Relaxed structures from a DFT study of these cases:
- tetrakis(dimethylamido)hafnium adsorbed on a full inhibitor layer of pivalic acid (bound by tBuCOOH → C5H9O2* + ½ H2; 3.8 per nm²) on bare Ru(0001)
- the reaction Hf(NMe2)4 → C8H23HfN4* + H* (by C-H scission; Hf(NMe2)4 = tetrakis(dimethylamido)hafnium) at a full inhibitor layer of pivalic acid (bound by tBuCOOH → C5H9O2* + ½ H2; 3.8 per nm²) on bare Ru(0001)
- the reaction [C5H9O2]* + Hf(NMe2)4 → NMe2* + [C5H9O2]Hf(NMe2)3* (Hf(NMe2)4 = tetrakis(dimethylamido)hafnium) at a full inhibitor layer of pivalic acid (bound by tBuCOOH → C5H9O2* + ½ H2; 3.8 per nm²) on bare Ru(0001)
- the reaction Hf(NMe2)4 → Hf(NMe2)3* + NMe2* (Hf(NMe2)4 = tetrakis(dimethylamido)hafnium) at a full inhibitor layer of pivalic acid (bound by tBuCOOH → C5H9O2* + ½ H2; 3.8 per nm²) on bare Ru(0001)
- tetrakis(dimethylamido)hafnium adsorbed on a full inhibitor layer of pivalic acid (bound by tBuCOOH → C5H9O2* + ½ H2; 3.8 per nm²), less one molecule per cell, on bare Ru(0001)
- the reaction Hf(NMe2)4 → C8H23HfN4* + H* (by C-H scission; Hf(NMe2)4 = tetrakis(dimethylamido)hafnium) at a full inhibitor layer of pivalic acid (bound by tBuCOOH → C5H9O2* + ½ H2; 3.8 per nm²), less one molecule per cell, on bare Ru(0001)
- the reaction [C5H9O2]* + Hf(NMe2)4 → NMe2* + [C5H9O2]Hf(NMe2)3* (Hf(NMe2)4 = tetrakis(dimethylamido)hafnium) at a full inhibitor layer of pivalic acid (bound by tBuCOOH → C5H9O2* + ½ H2; 3.8 per nm²), less one molecule per cell, on bare Ru(0001)
- the reaction Hf(NMe2)4 → Hf(NMe2)3* + NMe2* (Hf(NMe2)4 = tetrakis(dimethylamido)hafnium) at a full inhibitor layer of pivalic acid (bound by tBuCOOH → C5H9O2* + ½ H2; 3.8 per nm²), less one molecule per cell, on bare Ru(0001)

They can include metastable forms and reference structures, such as a clean host or a free molecule. Learned potentials proposed many of the starting structures, and made any amorphous part.

A slab (C33H69HfN4O10Ru100), relaxed in r2SCAN+rVV10 with the first 50 atoms held:
217
Lattice="13.485 0 0 -6.7425 11.6784 0 0 0 30" pbc="T T F"
Ru 0 1.557 6
Ru 2.697 1.557 6
Ru 5.394 1.557 6
Ru 8.091 1.557 6
Ru 10.788 1.557 6
Ru -1.349 3.893 6
Ru 1.348 3.893 6
Ru 4.045 3.893 6
Ru 6.742 3.893 6
Ru 9.439 3.893 6
Ru -2.697 6.229 6
Ru 0 6.229 6
Ru 2.697 6.229 6
Ru 5.394 6.229 6
Ru 8.091 6.229 6
Ru -4.046 8.564 6
Ru -1.349 8.564 6
Ru 1.348 8.564 6
Ru 4.045 8.564 6
Ru 6.742 8.564 6
Ru -5.394 10.9 6
Ru -2.697 10.9 6
Ru 0 10.9 6
Ru 2.697 10.9 6
Ru 5.394 10.9 6
Ru 1.348 0.779 8.126
Ru 4.045 0.779 8.126
Ru 6.742 0.779 8.126
Ru 9.439 0.779 8.126
Ru 12.136 0.779 8.126
Ru 0 3.114 8.126
Ru 2.697 3.114 8.126
Ru 5.394 3.114 8.126
Ru 8.091 3.114 8.126
Ru 10.788 3.114 8.126
Ru -1.349 5.45 8.126
Ru 1.348 5.45 8.126
Ru 4.045 5.45 8.126
Ru 6.742 5.45 8.126
Ru 9.439 5.45 8.126
Ru -2.697 7.786 8.126
Ru 0 7.786 8.126
Ru 2.697 7.786 8.126
Ru 5.394 7.786 8.126
Ru 8.091 7.786 8.126
Ru -4.046 10.121 8.126
Ru -1.349 10.121 8.126
Ru 1.348 10.121 8.126
Ru 4.045 10.121 8.126
Ru 6.742 10.121 8.126
Ru 8.093 1.548 10.242
Ru 2.698 1.561 10.248
Ru 5.397 1.559 10.249
Ru 4.027 3.905 10.242
Ru 6.739 3.898 10.237
Ru -2.693 6.231 10.244
Ru -0.004 6.227 10.248
Ru 5.38 6.221 10.231
Ru 2.696 10.897 10.249
Ru -0.008 1.561 10.252
Ru 10.788 1.557 10.263
Ru -1.353 3.893 10.261
Ru 1.358 3.891 10.26
Ru 9.451 3.889 10.257
Ru 2.707 6.229 10.28
Ru 8.089 6.241 10.251
Ru -4.046 8.568 10.275
Ru -1.352 8.565 10.255
Ru 1.342 8.573 10.258
Ru 4.048 8.565 10.256
Ru 6.737 8.564 10.276
Ru -5.399 10.898 10.263
Ru -2.706 10.897 10.254
Ru 0.001 10.903 10.269
Ru 5.399 10.897 10.258
Ru 1.346 0.798 12.314
Ru 4.037 0.818 12.261
Ru 6.714 0.817 12.325
Ru 9.416 0.764 12.27
Ru 12.119 0.769 12.316
Ru 2.702 3.118 12.309
Ru 5.421 3.142 12.277
Ru 8.107 3.134 12.26
Ru 0.027 3.151 12.284
Ru -1.325 5.437 12.29
Ru 6.792 5.427 12.255
Ru 9.439 5.403 12.26
Ru 1.319 5.452 12.327
Ru 0.008 7.725 12.271
Ru -2.698 7.753 12.325
Ru 2.671 7.816 12.299
Ru 5.393 7.754 12.341
Ru 8.109 7.771 12.331
Ru -1.355 10.108 12.299
Ru 1.319 10.131 12.342
Ru 4.052 10.115 12.275
Ru 6.7 10.108 12.29
Ru -4.068 10.156 12.336
Ru 10.797 3.107 12.356
Ru 4.031 5.511 12.436
H 2.709 4.666 13.387
H 5.623 7.154 14.21
O 5.815 3.177 14.328
O 1.392 0.638 14.391
O 11.798 0.76 14.403
O 6.236 0.979 14.389
C 4.805 6.348 14.372
O -2.912 7.435 14.396
O 8.332 7.461 14.423
H 2.804 8.205 14.353
O -1.239 9.911 14.368
O 1.001 10.041 14.409
O -4.269 10.35 14.437
O 10.862 2.797 14.467
H 5.36 5.443 14.652
C 5.83 2.049 14.912
C -4.027 7.159 14.925
H 4.365 8.819 14.939
C -0.125 9.793 14.944
H 8.773 0.515 14.977
C 11.108 1.659 14.967
H 8.839 4.541 15.031
C -4.968 11.258 14.972
H 1.506 5.006 15.196
C 3.54 8.142 15.219
H -0.485 7.25 15.283
H 8.557 2.213 15.448
N 3.987 6.806 15.437
H 1.229 7.6 15.389
H 6.08 10.44 15.37
H 3.211 2.099 15.505
H 7.208 9.091 15.632
H -2.297 5.084 15.67
H 7.49 5.489 15.673
C 8.903 1.237 15.793
H 1.127 3.388 15.784
H 3.922 3.68 15.796
C 8.494 5.126 15.892
C 0.29 7.668 15.932
C 1.031 4.458 16.018
H -0.037 4.714 15.997
H 3.006 8.555 16.078
C 6.801 10.006 16.067
H 3.905 10.833 16.07
H 4.506 0.006 16.161
C 3.85 2.662 16.193
C 9.452 6.285 16.188
C 10.365 1.298 16.253
C 5.241 2.033 16.308
C -0.068 9.121 16.312
H -0.052 1.113 16.355
H -2.179 8.716 16.357
C -5.545 11.004 16.363
C -2.637 5.744 16.471
H 8.275 0.895 16.616
H -1.924 6.551 16.584
H 1.782 10.211 16.574
H 6.119 0.154 16.841
C 5.134 0.614 16.813
H 6.235 3.872 16.842
H 8.447 4.463 16.757
H 0.353 7.056 16.834
H -3.992 9.579 16.787
C 4.013 11.621 16.815
H 10.238 3.336 16.938
C 0.693 0.624 16.981
C -1.403 9.061 17.036
H 6.276 9.755 16.995
H 1.528 1.314 17.111
H 3.374 2.696 17.175
C 6.117 2.867 17.236
H 8.037 7.595 17.215
C 0.999 9.776 17.187
H 5.036 11.617 17.174
C 10.548 2.371 17.319
N 1.637 4.804 17.294
Hf 3.244 6.02 17.296
C -4.541 10.359 17.302
H 7.103 2.42 17.36
H -2.651 5.18 17.406
C 8.959 7.052 17.417
H -1.697 10.021 17.446
H 6.192 6.375 17.451
H 11.592 2.441 17.637
H -3.831 11.091 17.681
H 3.358 11.392 17.659
H 4.72 0.612 17.825
H -3.775 7.76 17.764
H 1.453 9.033 17.833
H 0.57 10.566 17.806
H -1.317 8.358 17.87
H 0.267 0.424 17.968
H 9.94 2.124 18.195
H 5.639 2.937 18.212
H 8.774 6.34 18.223
H -5.064 9.918 18.154
H 4.492 8.397 18.3
H 1.003 3.084 18.351
C 0.954 4.18 18.404
H -0.111 4.457 18.413
C 6.035 5.909 18.428
H 6.812 5.139 18.546
N 4.711 5.343 18.518
N 2.63 7.456 18.603
C 3.666 8.377 19.023
H 3.283 9.406 19.092
H 6.22 6.676 19.198
H 0.732 6.782 19.184
H 1.383 4.491 19.359
C 1.553 7.391 19.565
C 4.47 4.751 19.813
H 1.148 8.391 19.782
H 3.481 4.288 19.857
H 5.205 3.964 20.041
H 4.092 8.115 20.003
H 1.88 6.966 20.528
H 4.535 5.493 20.624

A slab (C33H69HfN4O10Ru100), relaxed in r2SCAN+rVV10 with the first 50 atoms held:
217
Lattice="13.485 0 0 -6.7425 11.6784 0 0 0 30" pbc="T T F"
Ru 0 1.557 6
Ru 2.697 1.557 6
Ru 5.394 1.557 6
Ru 8.091 1.557 6
Ru 10.788 1.557 6
Ru -1.349 3.893 6
Ru 1.348 3.893 6
Ru 4.045 3.893 6
Ru 6.742 3.893 6
Ru 9.439 3.893 6
Ru -2.697 6.229 6
Ru 0 6.229 6
Ru 2.697 6.229 6
Ru 5.394 6.229 6
Ru 8.091 6.229 6
Ru -4.046 8.564 6
Ru -1.349 8.564 6
Ru 1.348 8.564 6
Ru 4.045 8.564 6
Ru 6.742 8.564 6
Ru -5.394 10.9 6
Ru -2.697 10.9 6
Ru 0 10.9 6
Ru 2.697 10.9 6
Ru 5.394 10.9 6
Ru 1.348 0.779 8.126
Ru 4.045 0.779 8.126
Ru 6.742 0.779 8.126
Ru 9.439 0.779 8.126
Ru 12.136 0.779 8.126
Ru 0 3.114 8.126
Ru 2.697 3.114 8.126
Ru 5.394 3.114 8.126
Ru 8.091 3.114 8.126
Ru 10.788 3.114 8.126
Ru -1.349 5.45 8.126
Ru 1.348 5.45 8.126
Ru 4.045 5.45 8.126
Ru 6.742 5.45 8.126
Ru 9.439 5.45 8.126
Ru -2.697 7.786 8.126
Ru 0 7.786 8.126
Ru 2.697 7.786 8.126
Ru 5.394 7.786 8.126
Ru 8.091 7.786 8.126
Ru -4.046 10.121 8.126
Ru -1.349 10.121 8.126
Ru 1.348 10.121 8.126
Ru 4.045 10.121 8.126
Ru 6.742 10.121 8.126
Ru 8.091 1.55 10.246
Ru 2.7 1.558 10.248
Ru 6.742 3.899 10.237
Ru -2.693 6.233 10.249
Ru -0.006 6.226 10.25
Ru 5.387 6.226 10.229
Ru 8.089 6.237 10.249
Ru 4.04 8.563 10.249
Ru 2.697 10.902 10.244
Ru -0.006 1.559 10.252
Ru 5.397 1.559 10.255
Ru 10.788 1.555 10.264
Ru -1.351 3.892 10.259
Ru 1.353 3.889 10.255
Ru 4.035 3.903 10.251
Ru 9.449 3.888 10.259
Ru 2.704 6.229 10.261
Ru -4.046 8.568 10.279
Ru -1.355 8.564 10.263
Ru 1.346 8.569 10.255
Ru 6.74 8.565 10.26
Ru -5.394 10.899 10.259
Ru -2.7 10.895 10.262
Ru 0 10.899 10.275
Ru 5.399 10.894 10.256
Ru 1.349 0.795 12.321
Ru 4.039 0.812 12.265
Ru 6.718 0.811 12.335
Ru 9.418 0.771 12.271
Ru 12.124 0.76 12.311
Ru 2.698 3.111 12.308
Ru 5.418 3.147 12.294
Ru 8.105 3.132 12.263
Ru 0.029 3.15 12.284
Ru -1.324 5.434 12.291
Ru 9.441 5.403 12.262
Ru 1.33 5.456 12.323
Ru 6.753 5.451 12.264
Ru -2.709 7.747 12.343
Ru 0.015 7.723 12.273
Ru 2.698 7.786 12.3
Ru 5.362 7.791 12.297
Ru 8.083 7.768 12.329
Ru -1.336 10.099 12.324
Ru 1.345 10.122 12.335
Ru 4.055 10.085 12.282
Ru 6.701 10.09 12.285
Ru -4.06 10.154 12.34
Ru 10.801 3.102 12.356
Ru 4.044 5.492 12.363
H 2.715 4.675 13.377
O 1.411 0.635 14.407
O 11.849 0.749 14.401
O 6.299 0.978 14.418
O 5.71 3.138 14.362
O -2.99 7.386 14.432
O 8.253 7.497 14.419
O -1.131 9.855 14.405
O 1.108 10.024 14.406
O -4.203 10.373 14.446
O 10.92 2.79 14.472
H 5.682 6.6 14.804
H 9.155 4.486 14.912
C -4.124 7.156 14.937
C 11.171 1.653 14.969
C 5.853 2.026 14.954
C -0.002 9.746 14.955
C -4.896 11.279 14.99
H 8.827 0.473 15.056
H 4.873 4.955 15.122
C 4.851 6.035 15.224
H -0.321 7.181 15.243
H 7.574 5.186 15.323
H 3.449 8.47 15.281
H 1.619 4.812 15.361
H 1.403 7.547 15.365
H 8.631 2.189 15.452
H 6.198 10.433 15.514
H 3.295 1.82 15.71
C 8.578 4.982 15.702
H 7.355 9.108 15.738
C 8.978 1.229 15.835
H 1.049 3.21 15.818
H 5.123 8.418 15.841
H -0.053 4.607 15.873
C 0.451 7.597 15.9
H 3.812 3.472 15.986
H -2.271 5.325 15.973
C 0.976 4.275 16.07
N 4.045 6.626 16.092
C 4.112 8.083 16.073
H 3.999 10.841 16.059
C 9.273 6.263 16.18
C 6.955 10.019 16.183
C 10.447 1.296 16.267
C 0.099 9.043 16.31
H -1.905 11.585 16.295
H 0.049 1.1 16.423
C 5.361 1.99 16.391
C 3.901 2.452 16.365
H -2.026 8.738 16.399
C -5.399 11.034 16.412
H 8.498 4.29 16.54
H 2.041 9.957 16.527
H 8.369 0.933 16.689
C -2.83 5.905 16.711
H 0.496 6.968 16.795
H -3.84 9.596 16.81
C 4.103 11.616 16.819
H 6.455 0.211 16.899
C 5.431 0.575 16.917
H 10.428 3.351 16.927
H 6.132 3.958 16.918
H 7.433 7.169 16.897
C 0.809 0.633 17.047
H -2.253 6.789 16.957
H 3.793 8.509 17.026
C -1.216 9.012 17.071
H 6.483 9.775 17.14
H 1.613 1.352 17.199
C 1.216 9.645 17.158
H 5.127 11.613 17.175
C 10.654 2.37 17.328
H 7.235 2.624 17.291
C 6.189 2.927 17.266
C 8.417 6.891 17.28
C -4.341 10.419 17.313
H 3.488 2.418 17.375
N 1.372 4.553 17.444
H -1.447 9.97 17.525
H -2.938 5.305 17.618
H -3.593 11.155 17.602
H 11.686 2.37 17.684
H 8.887 7.775 17.707
H 0.864 10.513 17.718
H 3.449 11.372 17.66
Hf 2.944 5.735 17.763
H 5.066 0.539 17.947
H -1.149 8.279 17.877
H 1.582 8.904 17.864
H 0.378 0.399 18.025
H 8.28 6.157 18.079
H 10 2.176 18.183
H -4.814 10.044 18.225
H 5.797 2.888 18.281
H -0.548 4.392 18.295
H 0.426 2.916 18.391
C 0.473 4.01 18.438
H 5.74 6.242 18.589
N 4.25 4.812 19.002
H 0.206 6.641 19.093
N 2.249 7.137 19.058
H 6.344 4.751 19.297
C 5.505 5.461 19.321
H 4.201 7.892 19.345
H 0.795 4.289 19.446
H 2.978 3.29 19.691
C 0.934 7.224 19.658
H 0.577 8.264 19.686
H 2.907 9.037 19.707
C 3.195 7.976 19.768
H 4.689 3.015 20.032
C 3.91 3.79 19.967
H 5.492 5.923 20.319
H 0.937 6.856 20.695
H 3.262 7.712 20.833
H 3.788 4.205 20.979

A slab (C33H69HfN4O10Ru100), relaxed in r2SCAN+rVV10 with the first 50 atoms held:
217
Lattice="13.485 0 0 -6.7425 11.6784 0 0 0 30" pbc="T T F"
Ru 0 1.557 6
Ru 2.697 1.557 6
Ru 5.394 1.557 6
Ru 8.091 1.557 6
Ru 10.788 1.557 6
Ru -1.349 3.893 6
Ru 1.348 3.893 6
Ru 4.045 3.893 6
Ru 6.742 3.893 6
Ru 9.439 3.893 6
Ru -2.697 6.229 6
Ru 0 6.229 6
Ru 2.697 6.229 6
Ru 5.394 6.229 6
Ru 8.091 6.229 6
Ru -4.046 8.564 6
Ru -1.349 8.564 6
Ru 1.348 8.564 6
Ru 4.045 8.564 6
Ru 6.742 8.564 6
Ru -5.394 10.9 6
Ru -2.697 10.9 6
Ru 0 10.9 6
Ru 2.697 10.9 6
Ru 5.394 10.9 6
Ru 1.348 0.779 8.126
Ru 4.045 0.779 8.126
Ru 6.742 0.779 8.126
Ru 9.439 0.779 8.126
Ru 12.136 0.779 8.126
Ru 0 3.114 8.126
Ru 2.697 3.114 8.126
Ru 5.394 3.114 8.126
Ru 8.091 3.114 8.126
Ru 10.788 3.114 8.126
Ru -1.349 5.45 8.126
Ru 1.348 5.45 8.126
Ru 4.045 5.45 8.126
Ru 6.742 5.45 8.126
Ru 9.439 5.45 8.126
Ru -2.697 7.786 8.126
Ru 0 7.786 8.126
Ru 2.697 7.786 8.126
Ru 5.394 7.786 8.126
Ru 8.091 7.786 8.126
Ru -4.046 10.121 8.126
Ru -1.349 10.121 8.126
Ru 1.348 10.121 8.126
Ru 4.045 10.121 8.126
Ru 6.742 10.121 8.126
Ru 2.695 1.548 10.248
Ru -0.013 1.561 10.25
Ru 1.336 3.897 10.22
Ru 4.046 3.911 10.239
Ru 6.752 3.898 10.244
Ru 0.011 6.236 10.248
Ru 2.696 6.241 10.246
Ru 5.392 6.229 10.233
Ru 8.087 6.233 10.248
Ru 6.737 8.568 10.25
Ru 5.4 1.558 10.257
Ru 8.082 1.55 10.255
Ru 10.787 1.554 10.269
Ru -1.349 3.879 10.263
Ru 9.45 3.884 10.269
Ru -2.702 6.239 10.261
Ru -4.042 8.568 10.278
Ru -1.357 8.565 10.269
Ru 1.349 8.574 10.259
Ru 4.039 8.565 10.252
Ru -5.391 10.894 10.257
Ru -2.697 10.891 10.265
Ru 0.003 10.905 10.287
Ru 2.696 10.899 10.262
Ru 5.392 10.899 10.261
Ru 1.338 0.758 12.32
Ru 4.043 0.793 12.262
Ru 9.455 0.777 12.3
Ru 12.127 0.76 12.29
Ru 2.723 3.106 12.253
Ru 8.108 3.137 12.272
Ru 0.037 3.164 12.327
Ru 5.404 3.156 12.289
Ru 1.345 5.425 12.349
Ru 9.436 5.398 12.268
Ru -1.367 5.46 12.274
Ru 4.058 5.492 12.279
Ru 6.735 5.456 12.274
Ru 0.023 7.746 12.279
Ru 2.695 7.761 12.303
Ru 5.358 7.79 12.296
Ru 8.074 7.765 12.312
Ru -4.059 10.143 12.341
Ru -1.325 10.1 12.336
Ru 1.351 10.123 12.349
Ru 4.066 10.104 12.299
Ru 6.686 10.111 12.282
Ru 6.694 0.828 12.361
Ru 10.798 3.095 12.361
Ru -2.719 7.753 12.36
N 0.801 4.232 13.994
H 2.664 3.082 14.197
O 1.367 0.544 14.413
H 9.391 1.413 14.361
O 5.458 3.19 14.361
O 8.195 7.47 14.385
O -1.1 9.956 14.422
O 1.143 10.104 14.449
O 6.222 1.087 14.501
H -0.961 5.346 14.454
O -3.049 7.38 14.475
O -4.248 10.283 14.45
C 1.862 3.615 14.771
O 11.26 2.918 14.884
C -0.091 4.875 14.946
C 5.744 2.14 15.006
H 9.514 4.541 14.971
C 9.285 7.165 14.953
C 0.022 9.887 14.996
C -4.972 11.167 14.986
H 11.386 0.1 15.107
H 7.797 4.913 15.22
H 6.108 10.284 15.287
C 8.979 1.428 15.387
H 1.45 2.833 15.419
H 2.394 4.37 15.363
H 8.329 0.567 15.495
H 8.396 2.345 15.459
H 0.455 5.653 15.474
H -0.792 7.5 15.525
H 0.987 7.548 15.543
H -0.485 4.152 15.657
C 8.783 4.911 15.696
H 7.199 8.958 15.653
H 3.278 1.746 15.906
C 11.104 2.508 16.026
C 6.787 9.885 16.043
H 3.439 10.913 16.046
C 10.892 0.061 16.083
C 0.083 7.791 16.109
H 4.256 0.302 16.168
C 9.15 6.307 16.22
H -0.006 1.016 16.324
C 10.147 1.37 16.35
H -2.221 5.845 16.342
H 4.25 4.049 16.385
C 0.047 9.291 16.407
C -5.561 10.876 16.367
C 4.061 1.313 16.528
C 5.336 2.159 16.483
H 8.762 4.217 16.544
H 7.08 6.85 16.579
H -2.09 9.396 16.565
H 2.195 9.317 16.673
H -4.138 9.32 16.831
H 5.933 4.214 16.867
H 6.211 9.667 16.947
H 4.89 11.54 16.852
C 0.642 0.472 17.007
H 6.746 0.595 16.981
O -1.701 2.998 17.047
C 5.048 3.582 16.959
C -3.021 6.216 16.981
H 0.083 7.224 17.046
C 8.011 6.751 17.138
C -1.221 9.607 17.184
C 1.298 9.657 17.191
H 1.457 1.136 17.302
C -4.579 10.192 17.308
H 1.379 10.731 17.346
C 6.394 1.541 17.383
H -2.719 7.183 17.387
H 7.244 2.213 17.487
H 1.105 3.687 17.47
H -1.263 10.651 17.495
H 3.697 1.265 17.559
H 1.511 5.401 17.589
H 8.221 7.693 17.638
H -3.776 10.858 17.618
C 9.727 1.438 17.815
H -3.154 5.516 17.81
H 0.075 0.226 17.908
H 7.868 5.985 17.907
H 4.755 3.552 18.013
H 8.987 0.675 18.053
H 9.309 2.411 18.082
H -1.264 8.988 18.086
C 1.307 4.497 18.178
H 1.262 9.176 18.173
H -5.113 9.867 18.206
H 10.594 1.231 18.449
H 5.977 1.366 18.379
H 2.23 4.241 18.72
Hf -1.332 3.37 19.007
N 0.191 4.681 19.087
H 0.55 6.708 19.58
H -2.34 6.125 19.845
H 1.249 0.684 19.879
H 1.407 2.447 19.902
N -0.582 1.744 19.978
H 9.414 5.849 20.025
H 5.786 11.339 20.003
N 10.603 4.098 20.1
C 0.451 5.722 20.058
H 11.113 0.667 20.328
C 0.831 1.611 20.298
H 8.581 3.577 20.432
C -3.081 5.514 20.364
C 12.189 0.59 20.488
H 9.729 2.244 20.592
H 1.387 5.527 20.601
C 9.592 3.311 20.776
H -0.35 5.781 20.796
H 0.986 1.577 21.386
H -3.006 5.73 21.44
H 12.353 0.47 21.568
H 9.623 3.466 21.863
